Relaxed structures from a DFT study of an adlayer of Cp on Si-terminated C49-TiSi2(021) (axes a < c < b)

They can include metastable forms and reference structures, such as a clean host or a free molecule. Learned potentials proposed many of the starting structures, and made any amorphous part.

A slab (C30H30Si84Ti42), relaxed in rev-vdW-DF2 with the first 70 atoms held:
186
Lattice="14.5656 0 0 -6.4782 13.0456 0 0 0 27.5" pbc="T T F"
Si 7.088 1.365 6
Si 4.082 3.228 6
Si 1.076 5.092 6
Si -1.93 6.956 6
Si 9.629 8.819 6
Si 6.623 10.683 6
Si 3.616 12.547 6
Si 0.186 0.299 6.371
Si 11.745 2.163 6.371
Si 8.739 4.027 6.371
Si 5.732 5.89 6.371
Si 2.726 7.754 6.371
Si -0.28 9.618 6.371
Si -3.286 11.481 6.371
Ti 4.557 0.638 7.026
Ti 1.551 2.502 7.026
Ti -1.455 4.365 7.026
Ti 10.104 6.229 7.026
Ti 7.098 8.092 7.026
Ti 4.091 9.956 7.026
Ti 1.085 11.82 7.026
Ti 9.312 1.595 7.299
Ti 6.306 3.459 7.299
Ti 3.3 5.322 7.299
Ti 0.293 7.186 7.299
Ti -2.713 9.05 7.299
Ti 8.846 10.913 7.299
Ti 5.84 12.777 7.299
Si 2.124 0.07 7.954
Si -0.882 1.933 7.954
Si 10.677 3.797 7.954
Si 7.671 5.661 7.954
Si 4.665 7.524 7.954
Si 1.658 9.388 7.954
Si -1.348 11.252 7.954
Si 6.78 0.868 8.325
Si 3.774 2.732 8.325
Si 0.768 4.595 8.325
Si -2.238 6.459 8.325
Si 9.321 8.323 8.325
Si 6.315 10.186 8.325
Si 3.309 12.05 8.325
Si 10.971 0.914 9.162
Si 7.964 2.778 9.162
Si 4.958 4.641 9.162
Si 1.952 6.505 9.162
Si -1.054 8.369 9.162
Si -4.061 10.232 9.162
Si 7.499 12.096 9.162
Si 1.062 1.712 9.533
Si 12.621 3.576 9.533
Si 9.615 5.44 9.533
Si 6.608 7.303 9.533
Si 3.602 9.167 9.533
Si 0.596 11.031 9.533
Si -2.41 12.894 9.533
Ti 8.439 0.187 10.188
Ti 5.433 2.051 10.188
Ti 2.427 3.915 10.188
Ti -0.579 5.778 10.188
Ti -3.586 7.642 10.188
Ti 7.974 9.506 10.188
Ti 4.967 11.369 10.188
Ti 13.194 1.145 10.46
Ti 10.188 3.008 10.46
Ti 7.182 4.872 10.46
Ti 4.176 6.736 10.46
Ti 1.169 8.599 10.46
Ti -1.837 10.463 10.46
Ti -4.843 12.326 10.46
Si 2.988 1.478 11.126
Si 11.543 5.19 11.138
Si 5.536 8.922 11.148
Si 2.521 10.79 11.141
Si -0.472 12.645 11.138
Si -0.015 3.325 11.162
Si 8.525 7.072 11.158
Si 10.643 0.433 11.453
Si 7.654 2.299 11.479
Si 4.636 4.124 11.506
Si 1.641 6.008 11.484
Si -1.378 7.853 11.505
Si -4.357 9.734 11.488
Si 7.216 11.573 11.456
Si 0.297 0.452 12.292
Si 11.829 2.308 12.345
Si 8.836 4.2 12.327
Si 5.819 6.033 12.333
Si 2.812 7.902 12.31
Si -0.189 9.766 12.307
Si -3.18 11.632 12.33
Si 4.93 1.297 12.783
Si -1.068 4.992 12.844
Si 10.536 6.858 12.838
Si 4.51 10.623 12.814
Si 1.954 3.142 12.87
Si 7.464 8.777 12.917
Si 1.503 12.469 12.898
Ti 5.923 12.881 13.09
Ti 9.346 1.687 13.273
Ti 6.342 3.545 13.312
Ti 3.354 5.394 13.297
Ti 0.325 7.275 13.296
Ti -2.652 9.117 13.324
Ti 8.904 10.992 13.317
Ti 2.49 0.678 13.606
Ti 8.017 6.291 13.619
Ti 5.028 8.107 13.597
Ti 2.009 9.984 13.584
Ti -0.938 11.838 13.595
Ti -0.545 2.477 13.668
Ti 11.066 4.351 13.652
Si 6.863 1.134 14.211
Si 0.917 4.859 14.226
Si 9.481 8.535 14.226
Si 3.579 12.331 14.212
Si 3.886 2.889 14.298
Si -2.12 6.579 14.322
Si 6.393 10.624 14.312
Si 0.042 0.084 14.595
Si 8.66 3.908 14.64
Si 2.629 7.643 14.625
Si -3.34 11.361 14.645
Si 11.607 1.801 14.748
Si -0.328 9.525 14.736
Si 5.701 5.832 14.78
H -0.404 12.199 15.746
H 8.267 6.81 15.834
C 6.338 0.237 15.903
C 8.95 7.696 15.941
C 4.352 12.146 15.989
H -0.979 2.9 16.104
C 5.583 11.178 16.098
C 0.58 4.553 16.164
C 0.053 3.184 16.34
H 8.558 0.017 16.383
C 11.37 0.503 16.398
H 4.274 1.02 16.427
H -0.103 5.39 16.374
H 7.357 9.242 16.405
H 10.869 6.606 16.479
C 8.346 8.858 16.636
H 5.303 10.233 16.593
C 7.608 0.464 16.65
C 5.335 1.019 16.659
H 4.633 4.647 16.698
C 5.37 5.462 16.724
C 10.206 7.443 16.682
H 3.608 11.809 16.732
C 1.883 4.538 16.838
C -0.397 9.397 16.758
H 2.544 5.397 16.907
C 6.569 11.972 16.881
H 10.656 1.093 16.995
C 1.004 2.434 16.994
H -1.338 9.931 16.959
C 12.642 0.211 17.068
H -1.087 7.27 17.105
H 4.031 7.28 17.083
H 1.118 11.075 17.058
H 0.936 1.373 17.23
H 7.237 4.255 17.197
C -0.288 8.003 17.205
C 0.88 10.02 17.167
C 2.132 3.269 17.299
C 4.957 6.757 17.32
H 7.5 11.553 17.265
C 6.662 5.162 17.375
H 13.209 0.96 17.624
C 10.362 8.421 17.629
C 9.217 9.295 17.599
C 7.37 1.36 17.657
C 5.966 1.689 17.672
C 0.96 7.803 17.738
C 1.686 9.052 17.708
H 3.035 2.94 17.812
H 1.341 6.868 18.145
H 2.704 9.197 18.071
C 7.002 6.202 18.195
C 5.945 7.192 18.157
H 8.12 1.766 18.337
H -3.354 8.522 18.304
H 9.073 10.155 18.253
H 5.496 2.37 18.38
H 5.953 8.132 18.708
H 7.924 6.292 18.768

A slab (C30H30Si84Ti42), relaxed in rev-vdW-DF2 with the first 70 atoms held:
186
Lattice="14.5656 0 0 -6.4782 13.0456 0 0 0 27.5" pbc="T T F"
Si 7.088 1.365 6
Si 4.082 3.228 6
Si 1.076 5.092 6
Si -1.93 6.956 6
Si 9.629 8.819 6
Si 6.623 10.683 6
Si 3.616 12.547 6
Si 0.186 0.299 6.371
Si 11.745 2.163 6.371
Si 8.739 4.027 6.371
Si 5.732 5.89 6.371
Si 2.726 7.754 6.371
Si -0.28 9.618 6.371
Si -3.286 11.481 6.371
Ti 4.557 0.638 7.026
Ti 1.551 2.502 7.026
Ti -1.455 4.365 7.026
Ti 10.104 6.229 7.026
Ti 7.098 8.092 7.026
Ti 4.091 9.956 7.026
Ti 1.085 11.82 7.026
Ti 9.312 1.595 7.299
Ti 6.306 3.459 7.299
Ti 3.3 5.322 7.299
Ti 0.293 7.186 7.299
Ti -2.713 9.05 7.299
Ti 8.846 10.913 7.299
Ti 5.84 12.777 7.299
Si 2.124 0.07 7.954
Si -0.882 1.933 7.954
Si 10.677 3.797 7.954
Si 7.671 5.661 7.954
Si 4.665 7.524 7.954
Si 1.658 9.388 7.954
Si -1.348 11.252 7.954
Si 6.78 0.868 8.325
Si 3.774 2.732 8.325
Si 0.768 4.595 8.325
Si -2.238 6.459 8.325
Si 9.321 8.323 8.325
Si 6.315 10.186 8.325
Si 3.309 12.05 8.325
Si 10.971 0.914 9.162
Si 7.964 2.778 9.162
Si 4.958 4.641 9.162
Si 1.952 6.505 9.162
Si -1.054 8.369 9.162
Si -4.061 10.232 9.162
Si 7.499 12.096 9.162
Si 1.062 1.712 9.533
Si 12.621 3.576 9.533
Si 9.615 5.44 9.533
Si 6.608 7.303 9.533
Si 3.602 9.167 9.533
Si 0.596 11.031 9.533
Si -2.41 12.894 9.533
Ti 8.439 0.187 10.188
Ti 5.433 2.051 10.188
Ti 2.427 3.915 10.188
Ti -0.579 5.778 10.188
Ti -3.586 7.642 10.188
Ti 7.974 9.506 10.188
Ti 4.967 11.369 10.188
Ti 13.194 1.145 10.46
Ti 10.188 3.008 10.46
Ti 7.182 4.872 10.46
Ti 4.176 6.736 10.46
Ti 1.169 8.599 10.46
Ti -1.837 10.463 10.46
Ti -4.843 12.326 10.46
Si 11.547 5.194 11.146
Si 2.541 10.783 11.149
Si -0.494 12.65 11.148
Si 2.994 1.474 11.162
Si -0.011 3.346 11.156
Si 8.52 7.055 11.151
Si 5.523 8.922 11.208
Si 10.688 0.386 11.449
Si 7.643 2.277 11.448
Si 4.644 4.161 11.47
Si 1.611 5.996 11.491
Si -1.351 7.862 11.47
Si -4.37 9.756 11.473
Si 7.202 11.608 11.487
Si 0.287 0.471 12.316
Si 11.847 2.322 12.302
Si 8.822 4.16 12.329
Si 5.833 6.051 12.335
Si 2.828 7.921 12.3
Si -0.174 9.757 12.304
Si -3.182 11.649 12.302
Si 10.509 6.91 12.751
Si 1.511 12.464 12.81
Si 1.955 3.174 12.9
Si -1.114 5.026 12.883
Si 4.947 1.301 12.987
Si 7.554 8.691 12.989
Si 4.464 10.64 13.039
Ti 9.406 1.676 13.087
Ti 6.377 3.523 13.231
Ti -2.61 9.193 13.171
Ti 3.304 5.444 13.261
Ti 0.309 7.244 13.304
Ti 8.934 10.999 13.304
Ti 5.886 12.89 13.294
Ti 2.494 0.612 13.595
Ti -0.525 2.538 13.619
Ti 1.98 9.984 13.584
Ti -0.985 11.815 13.591
Ti 10.968 4.386 13.684
Ti 8.069 6.137 13.738
Ti 5.022 8.072 13.744
Si 7.045 1.12 14.213
Si 6.527 10.5 14.25
Si 3.969 3.116 14.3
Si 0.798 4.772 14.329
Si -2.149 6.845 14.284
Si 9.688 8.623 14.314
Si 3.377 12.491 14.356
Si 0.118 0.164 14.638
Si 11.592 1.974 14.61
Si 5.577 5.586 14.617
Si 2.558 7.651 14.597
Si 8.544 3.461 14.768
Si -0.328 9.51 14.762
Si -3.335 11.34 14.761
C 9.532 5.096 15.724
C 11.019 5.271 15.695
C 8.886 6.461 15.732
C -3.214 6.741 15.9
C 9.991 7.513 15.893
C 7.752 0.899 16.008
H 6.789 7.848 16.01
C 2.504 12.973 16.14
C 3.754 2.794 16.24
C 6.051 8.625 16.169
C 6.357 10.075 16.155
H 11.601 4.561 16.297
H 3.935 1.714 16.352
C 8.295 2.297 16.418
H 1.481 2.793 16.391
H 8.092 6.527 16.489
H 9.233 4.526 16.621
C 4.76 8.459 16.639
H 7.318 10.398 16.569
H 2.214 12.009 16.584
H 6.978 0.574 16.727
C 2.416 3.266 16.684
H 0.08 6.842 16.713
H -1.703 8.83 16.699
C -0.619 9.008 16.696
C 5.159 10.706 16.714
H -2.649 6.934 16.825
H 4.278 7.501 16.828
H 9.896 8.091 16.826
C -3.53 11.113 16.795
H 5.069 11.778 16.844
H 5.779 3.595 16.911
C 9.934 0.712 16.974
H 7.58 2.87 17.033
C 4.698 3.684 16.962
C 4.212 9.755 16.968
H 9.104 9.97 16.986
H -2.825 10.307 17.016
C 9.553 2.001 17.129
C 0.203 7.852 17.104
C -4.936 10.908 17.141
H 3.2 9.926 17.328
C -3.223 12.467 17.29
H -2.234 12.92 17.254
H 10.843 0.308 17.419
C 2.572 4.354 17.497
C -0.121 10.127 17.53
H -0.529 11.137 17.517
H 10.122 2.739 17.698
C 3.985 4.61 17.672
C -5.443 12.066 17.674
C -4.376 13.037 17.766
H 1.766 4.936 17.943
C 1.131 8.27 18.017
H 8.096 12.234 17.999
H 1.999 1.004 18.153
H 4.409 5.407 18.282
C 0.929 9.683 18.281
H 1.898 7.65 18.482
H 1.516 10.282 18.977

A slab (C30H30Si84Ti42), relaxed in rev-vdW-DF2 with the first 70 atoms held:
186
Lattice="14.5656 0 0 -6.4782 13.0456 0 0 0 27.5" pbc="T T F"
Si 7.088 1.365 6
Si 4.082 3.228 6
Si 1.076 5.092 6
Si -1.93 6.956 6
Si 9.629 8.819 6
Si 6.623 10.683 6
Si 3.616 12.547 6
Si 0.186 0.299 6.371
Si 11.745 2.163 6.371
Si 8.739 4.027 6.371
Si 5.732 5.89 6.371
Si 2.726 7.754 6.371
Si -0.28 9.618 6.371
Si -3.286 11.481 6.371
Ti 4.557 0.638 7.026
Ti 1.551 2.502 7.026
Ti -1.455 4.365 7.026
Ti 10.104 6.229 7.026
Ti 7.098 8.092 7.026
Ti 4.091 9.956 7.026
Ti 1.085 11.82 7.026
Ti 9.312 1.595 7.299
Ti 6.306 3.459 7.299
Ti 3.3 5.322 7.299
Ti 0.293 7.186 7.299
Ti -2.713 9.05 7.299
Ti 8.846 10.913 7.299
Ti 5.84 12.777 7.299
Si 2.124 0.07 7.954
Si -0.882 1.933 7.954
Si 10.677 3.797 7.954
Si 7.671 5.661 7.954
Si 4.665 7.524 7.954
Si 1.658 9.388 7.954
Si -1.348 11.252 7.954
Si 6.78 0.868 8.325
Si 3.774 2.732 8.325
Si 0.768 4.595 8.325
Si -2.238 6.459 8.325
Si 9.321 8.323 8.325
Si 6.315 10.186 8.325
Si 3.309 12.05 8.325
Si 10.971 0.914 9.162
Si 7.964 2.778 9.162
Si 4.958 4.641 9.162
Si 1.952 6.505 9.162
Si -1.054 8.369 9.162
Si -4.061 10.232 9.162
Si 7.499 12.096 9.162
Si 1.062 1.712 9.533
Si 12.621 3.576 9.533
Si 9.615 5.44 9.533
Si 6.608 7.303 9.533
Si 3.602 9.167 9.533
Si 0.596 11.031 9.533
Si -2.41 12.894 9.533
Ti 8.439 0.187 10.188
Ti 5.433 2.051 10.188
Ti 2.427 3.915 10.188
Ti -0.579 5.778 10.188
Ti -3.586 7.642 10.188
Ti 7.974 9.506 10.188
Ti 4.967 11.369 10.188
Ti 13.194 1.145 10.46
Ti 10.188 3.008 10.46
Ti 7.182 4.872 10.46
Ti 4.176 6.736 10.46
Ti 1.169 8.599 10.46
Ti -1.837 10.463 10.46
Ti -4.843 12.326 10.46
Si -0.003 3.336 11.133
Si 11.552 5.193 11.136
Si 8.546 7.061 11.129
Si 5.533 8.927 11.136
Si 2.523 10.8 11.127
Si -0.492 12.655 11.144
Si 2.995 1.471 11.156
Si 10.652 0.381 11.504
Si 7.659 2.276 11.481
Si 4.642 4.148 11.487
Si 1.624 5.974 11.5
Si -1.368 7.864 11.479
Si -4.394 9.705 11.507
Si 7.189 11.594 11.487
Si 0.273 0.445 12.299
Si 11.839 2.277 12.331
Si 8.843 4.172 12.307
Si 5.829 6.052 12.303
Si 2.811 7.907 12.309
Si -0.198 9.759 12.307
Si -3.219 11.606 12.325
Si -1.046 5.021 12.82
Si 10.517 6.867 12.845
Si 7.516 8.726 12.816
Si 4.472 10.612 12.801
Si 1.475 12.486 12.832
Si 1.971 3.175 12.878
Si 4.961 1.304 12.953
Ti 9.389 1.663 13.277
Ti 6.37 3.563 13.278
Ti 3.339 5.44 13.29
Ti 0.359 7.263 13.283
Ti -2.68 9.127 13.285
Ti 8.878 10.973 13.314
Ti 5.886 12.837 13.315
Ti 2.495 0.635 13.573
Ti -0.513 2.558 13.59
Ti 11.072 4.346 13.564
Ti 8.061 6.253 13.615
Ti 5.04 8.128 13.607
Ti 2.016 10.017 13.595
Ti -1.028 11.842 13.568
Si -2.064 6.727 14.25
Si 6.423 10.376 14.247
Si 7.011 1.149 14.291
Si 3.931 3.065 14.33
Si 0.85 4.759 14.327
Si 9.44 8.466 14.299
Si 3.395 12.238 14.28
Si 0.123 0.208 14.612
Si 8.689 3.862 14.62
Si 5.654 5.757 14.609
Si 2.638 7.673 14.623
Si -0.394 9.49 14.619
Si 11.76 2.105 14.782
Si -3.339 11.429 14.773
H 5.331 8.419 15.711
C 5.827 9.422 15.885
H -2.037 5.087 16.111
C -2.167 6.185 16.134
H 5.662 0.439 16.241
C 6.741 0.681 16.179
C 3.642 2.868 16.286
H 1.042 11.585 16.322
H 1.446 2.245 16.352
H 3.953 10.623 16.375
H 4.09 1.89 16.537
H 10.15 6.306 16.505
H 7.877 8.612 16.48
C 2.2 2.973 16.645
H 10.55 1.002 16.687
C 11.416 1.677 16.711
H -0.027 6.759 16.691
C 7.049 9.273 16.729
H -3.749 9.862 16.686
C 4.961 10.344 16.671
C -3.52 10.936 16.708
C 1.109 12.607 16.686
C 11.144 6.654 16.781
C -1.091 6.894 16.882
C 7.143 1.834 17.038
H 6.719 2.83 16.959
C 4.254 4.041 16.977
H 5.316 4.268 16.991
H 13.088 0.179 17.061
H -5.588 11.804 17.064
H 10.397 3.664 17.161
H -1.289 10.862 17.156
C 12.688 1.171 17.262
C 11.255 3.014 17.323
C -2.242 11.361 17.317
C -4.522 11.863 17.27
C 2.002 4.098 17.394
C 3.273 4.761 17.593
C 8.381 0.022 17.695
H 1.043 4.445 17.779
C -3.106 7.559 17.753
C -1.665 7.713 17.811
C 6.924 10.077 17.825
C 5.637 10.735 17.79
C 8.112 1.431 17.906
C 13.257 2.151 18.03
C -3.879 12.791 18.045
C 12.37 3.294 18.067
C -2.466 12.479 18.076
H 3.419 5.686 18.152
H 2.62 12.474 18.264
H -3.815 8.081 18.395
H -0.344 2.089 18.535
H -1.136 8.374 18.496
H 5.27 11.432 18.543
H 2.135 0.589 18.556
H 8.615 2.06 18.64
H -2 4.227 18.596
H 7.672 10.2 18.608
H -1.708 13.044 18.62

A slab (C35H35Si84Ti42), relaxed in rev-vdW-DF2 with the first 70 atoms held:
196
Lattice="14.5656 0 0 -6.4782 13.0456 0 0 0 27.5" pbc="T T F"
Si 7.088 1.365 6
Si 4.082 3.228 6
Si 1.076 5.092 6
Si -1.93 6.956 6
Si 9.629 8.819 6
Si 6.623 10.683 6
Si 3.616 12.547 6
Si 0.186 0.299 6.371
Si 11.745 2.163 6.371
Si 8.739 4.027 6.371
Si 5.732 5.89 6.371
Si 2.726 7.754 6.371
Si -0.28 9.618 6.371
Si -3.286 11.481 6.371
Ti 4.557 0.638 7.026
Ti 1.551 2.502 7.026
Ti -1.455 4.365 7.026
Ti 10.104 6.229 7.026
Ti 7.098 8.092 7.026
Ti 4.091 9.956 7.026
Ti 1.085 11.82 7.026
Ti 9.312 1.595 7.299
Ti 6.306 3.459 7.299
Ti 3.3 5.322 7.299
Ti 0.293 7.186 7.299
Ti -2.713 9.05 7.299
Ti 8.846 10.913 7.299
Ti 5.84 12.777 7.299
Si 2.124 0.07 7.954
Si -0.882 1.933 7.954
Si 10.677 3.797 7.954
Si 7.671 5.661 7.954
Si 4.665 7.524 7.954
Si 1.658 9.388 7.954
Si -1.348 11.252 7.954
Si 6.78 0.868 8.325
Si 3.774 2.732 8.325
Si 0.768 4.595 8.325
Si -2.238 6.459 8.325
Si 9.321 8.323 8.325
Si 6.315 10.186 8.325
Si 3.309 12.05 8.325
Si 10.971 0.914 9.162
Si 7.964 2.778 9.162
Si 4.958 4.641 9.162
Si 1.952 6.505 9.162
Si -1.054 8.369 9.162
Si -4.061 10.232 9.162
Si 7.499 12.096 9.162
Si 1.062 1.712 9.533
Si 12.621 3.576 9.533
Si 9.615 5.44 9.533
Si 6.608 7.303 9.533
Si 3.602 9.167 9.533
Si 0.596 11.031 9.533
Si -2.41 12.894 9.533
Ti 8.439 0.187 10.188
Ti 5.433 2.051 10.188
Ti 2.427 3.915 10.188
Ti -0.579 5.778 10.188
Ti -3.586 7.642 10.188
Ti 7.974 9.506 10.188
Ti 4.967 11.369 10.188
Ti 13.194 1.145 10.46
Ti 10.188 3.008 10.46
Ti 7.182 4.872 10.46
Ti 4.176 6.736 10.46
Ti 1.169 8.599 10.46
Ti -1.837 10.463 10.46
Ti -4.843 12.326 10.46
Si 2.998 1.484 11.148
Si 2.544 10.78 11.147
Si -0.491 12.658 11.142
Si -0.028 3.338 11.192
Si 11.545 5.185 11.157
Si 8.527 7.052 11.152
Si 5.529 8.917 11.202
Si 10.69 0.401 11.449
Si 7.63 2.278 11.447
Si 4.632 4.129 11.48
Si 1.643 6.025 11.478
Si -1.352 7.877 11.472
Si -4.356 9.754 11.464
Si 7.204 11.614 11.477
Si 0.298 0.476 12.32
Si 11.86 2.339 12.307
Si 8.8 4.162 12.327
Si 2.842 7.913 12.319
Si -0.17 9.781 12.3
Si -3.179 11.666 12.292
Si 5.814 6.017 12.362
Si 10.519 6.917 12.758
Si 1.512 12.464 12.802
Si 4.953 1.292 12.906
Si 1.926 3.157 12.863
Si -1.131 5.043 13.038
Si 7.551 8.696 12.968
Ti 9.39 1.693 13.082
Si 4.473 10.637 13.055
Ti 6.331 3.505 13.228
Ti -2.599 9.217 13.18
Ti 3.35 5.38 13.273
Ti 0.311 7.308 13.292
Ti 8.952 10.988 13.264
Ti 5.883 12.889 13.288
Ti 2.521 0.645 13.605
Ti 1.991 9.972 13.586
Ti -0.981 11.828 13.58
Ti -0.532 2.48 13.728
Ti 10.927 4.398 13.703
Ti 8.029 6.173 13.692
Ti 5.032 8.047 13.731
Si 7.019 1.111 14.202
Si 6.56 10.506 14.234
Si 3.871 2.932 14.306
Si 0.932 4.937 14.27
Si -2.145 6.918 14.335
Si 9.679 8.635 14.287
Si 3.386 12.502 14.325
Si 0.133 0.031 14.61
Si 11.542 1.965 14.597
Si 2.556 7.581 14.612
Si -3.347 11.35 14.739
Si 8.447 3.514 14.771
Si 5.598 5.582 14.791
Si -0.316 9.545 14.774
C 9.368 5.187 15.726
C 10.86 5.294 15.681
C 8.79 6.579 15.711
H 1.472 2.347 15.836
C -3.291 6.739 15.904
C 9.948 7.572 15.882
H 5.976 7.835 15.94
C 7.775 0.909 15.988
C 0.671 3.023 16.125
C 2.526 12.985 16.094
C 0.831 4.497 16.186
C 5.653 8.846 16.224
C 6.523 10.034 16.152
H 11.399 4.546 16.268
C 8.321 2.306 16.4
H 7.971 6.729 16.428
H 7.593 9.918 16.361
H 2.234 12.025 16.544
H 5.613 2.764 16.581
H 9.025 4.649 16.631
H 1.805 4.863 16.551
H 7.014 0.574 16.716
C -0.523 2.682 16.735
C 5.549 5.04 16.768
H 9.872 8.162 16.808
C -0.494 9.356 16.772
C -3.536 11.354 16.771
H 4.008 0.328 16.873
C 9.982 0.717 16.902
H 13.675 1.667 16.882
C -0.349 4.956 16.937
H -2.751 6.904 16.854
H -1.512 8.942 16.864
C 4.49 9.207 16.871
C 5.797 11.076 16.877
C 5.114 3.641 16.987
H 6.609 5.234 17.013
H 3.621 8.577 17.037
H 6.177 12.087 17.016
C 9.604 2.008 17.066
H 7.624 2.858 17.054
H -2.739 10.658 17.054
C -3.36 12.787 17.101
H -0.565 5.991 17.188
H 0.719 7.468 17.18
H -0.879 11.581 17.171
H 10.906 0.295 17.296
C -1.125 3.879 17.264
H 9.285 10.02 17.303
C 4.583 10.577 17.279
C -4.869 11.025 17.281
C 0.563 8.523 17.387
C -0.279 10.698 17.379
H 10.184 2.752 17.618
C 4.592 5.832 17.576
C 1.961 0.206 17.665
H 4.662 6.904 17.724
C 3.999 3.633 17.78
H 12.516 3.907 17.84
H 3.806 11.115 17.818
C -5.454 12.158 17.784
H 1.761 1.23 17.977
H 3.444 2.748 18.089
C 3.673 4.995 18.143
C 1.321 9.295 18.219
C 0.805 10.649 18.205
H 8.125 12.223 18.24
H 2.846 5.293 18.788
H 2.171 8.955 18.811
H 1.214 11.486 18.772

A slab (C35H35Si84Ti42), relaxed in rev-vdW-DF2 with the first 70 atoms held:
196
Lattice="14.5656 0 0 -6.4782 13.0456 0 0 0 27.5" pbc="T T F"
Si 7.088 1.365 6
Si 4.082 3.228 6
Si 1.076 5.092 6
Si -1.93 6.956 6
Si 9.629 8.819 6
Si 6.623 10.683 6
Si 3.616 12.547 6
Si 0.186 0.299 6.371
Si 11.745 2.163 6.371
Si 8.739 4.027 6.371
Si 5.732 5.89 6.371
Si 2.726 7.754 6.371
Si -0.28 9.618 6.371
Si -3.286 11.481 6.371
Ti 4.557 0.638 7.026
Ti 1.551 2.502 7.026
Ti -1.455 4.365 7.026
Ti 10.104 6.229 7.026
Ti 7.098 8.092 7.026
Ti 4.091 9.956 7.026
Ti 1.085 11.82 7.026
Ti 9.312 1.595 7.299
Ti 6.306 3.459 7.299
Ti 3.3 5.322 7.299
Ti 0.293 7.186 7.299
Ti -2.713 9.05 7.299
Ti 8.846 10.913 7.299
Ti 5.84 12.777 7.299
Si 2.124 0.07 7.954
Si -0.882 1.933 7.954
Si 10.677 3.797 7.954
Si 7.671 5.661 7.954
Si 4.665 7.524 7.954
Si 1.658 9.388 7.954
Si -1.348 11.252 7.954
Si 6.78 0.868 8.325
Si 3.774 2.732 8.325
Si 0.768 4.595 8.325
Si -2.238 6.459 8.325
Si 9.321 8.323 8.325
Si 6.315 10.186 8.325
Si 3.309 12.05 8.325
Si 10.971 0.914 9.162
Si 7.964 2.778 9.162
Si 4.958 4.641 9.162
Si 1.952 6.505 9.162
Si -1.054 8.369 9.162
Si -4.061 10.232 9.162
Si 7.499 12.096 9.162
Si 1.062 1.712 9.533
Si 12.621 3.576 9.533
Si 9.615 5.44 9.533
Si 6.608 7.303 9.533
Si 3.602 9.167 9.533
Si 0.596 11.031 9.533
Si -2.41 12.894 9.533
Ti 8.439 0.187 10.188
Ti 5.433 2.051 10.188
Ti 2.427 3.915 10.188
Ti -0.579 5.778 10.188
Ti -3.586 7.642 10.188
Ti 7.974 9.506 10.188
Ti 4.967 11.369 10.188
Ti 13.194 1.145 10.46
Ti 10.188 3.008 10.46
Ti 7.182 4.872 10.46
Ti 4.176 6.736 10.46
Ti 1.169 8.599 10.46
Ti -1.837 10.463 10.46
Ti -4.843 12.326 10.46
Si 2.996 1.466 11.142
Si -0.006 3.335 11.127
Si 11.555 5.19 11.133
Si 8.54 7.066 11.118
Si 5.527 8.928 11.133
Si 2.516 10.799 11.133
Si -0.487 12.65 11.165
Si 10.653 0.395 11.503
Si 7.667 2.285 11.485
Si 4.64 4.155 11.479
Si 1.629 5.987 11.5
Si -1.364 7.877 11.48
Si -4.384 9.71 11.504
Si 7.186 11.597 11.479
Si 0.274 0.45 12.296
Si 11.842 2.297 12.336
Si 8.852 4.181 12.319
Si 5.819 6.063 12.308
Si 2.805 7.897 12.342
Si -0.191 9.769 12.317
Si -3.196 11.612 12.334
Si 1.967 3.161 12.839
Si -1.035 5.02 12.807
Si 10.494 6.873 12.788
Si 7.513 8.736 12.804
Si 4.482 10.623 12.799
Si 4.961 1.302 12.93
Si 1.479 12.496 12.866
Ti 9.398 1.673 13.299
Ti 6.363 3.587 13.268
Ti 3.339 5.434 13.284
Ti 0.347 7.249 13.286
Ti -2.685 9.121 13.306
Ti 8.882 10.98 13.291
Ti 5.888 12.852 13.298
Ti 2.495 0.64 13.556
Ti -0.505 2.559 13.588
Ti 11.095 4.373 13.613
Ti 8.045 6.273 13.597
Ti 5.012 8.159 13.605
Ti 2.047 9.998 13.606
Ti -0.998 11.834 13.66
Si -2.126 6.699 14.227
Si 6.457 10.399 14.216
Si 6.994 1.224 14.272
Si 3.91 3.063 14.29
Si 0.885 4.763 14.281
Si 9.437 8.469 14.278
Si 3.413 12.231 14.269
Si 0.117 0.189 14.604
Si 8.659 3.892 14.624
Si 5.637 5.783 14.618
Si -0.357 9.422 14.613
Si 11.75 2.095 14.788
Si 2.692 7.728 14.793
Si -3.375 11.413 14.767
H 11.721 4.65 15.703
H 5.172 8.668 15.75
C -2.64 5.751 15.88
C 5.879 9.534 15.894
H -1.028 11.965 15.905
C 6.654 0.836 16.186
H 3.78 1.52 16.24
C 3.586 2.611 16.179
C -0.056 12.425 16.159
H 1.308 2.467 16.326
H 9.808 6.453 16.329
H 5.802 1.476 16.433
H 7.768 8.379 16.427
H 4.282 11.068 16.423
H -0.464 5.471 16.524
H -4.888 10.53 16.534
H 2.15 6.101 16.584
C 10.847 6.428 16.645
H 10.867 0.751 16.682
C 11.528 1.63 16.721
C 2.222 2.924 16.701
C 2.473 7.149 16.691
C 7.097 9.198 16.675
C 5.252 10.642 16.667
C -3.936 11.068 16.655
C -1.434 5.909 16.75
C 0.987 11.804 16.804
H 1.132 10.73 16.914
C 7.872 1.006 16.988
H 5.572 3.461 16.974
H 1.752 0.112 17.114
H 13.524 0.589 17.071
C 4.487 3.417 17.065
H 0.471 8.136 17.145
H -2.524 9.339 17.085
H 8.317 1.966 17.237
H 4.675 6.811 17.177
C 12.868 1.419 17.322
H 10.03 3.276 17.254
C -2.831 10.353 17.329
C -3.99 12.385 17.329
C 1.868 12.812 17.331
C 11.002 2.821 17.436
C 3.758 7.351 17.403
C 1.527 8.053 17.392
C 2.33 3.789 17.748
C 7.21 10.081 17.715
C 6.074 10.973 17.708
C -1.776 6.661 17.837
C -3.189 6.965 17.781
H 2.766 12.609 17.916
C 3.73 4.099 17.967
C 13.115 2.413 18.224
C -2.259 11.193 18.244
C -2.974 12.453 18.243
C 11.954 3.28 18.298
H 1.502 4.186 18.335
C 3.592 8.309 18.36
C 2.208 8.745 18.352
H 8.023 10.109 18.44
H 5.898 11.772 18.427
H -3.736 7.537 18.53
H -1.096 6.967 18.633
H 4.104 4.78 18.729
H -0.536 2.535 18.804
H 3.744 0.268 18.868
H 11.868 4.162 18.929
H -1.387 10.972 18.859
H 4.368 8.694 19.02
H 1.789 9.503 19.014
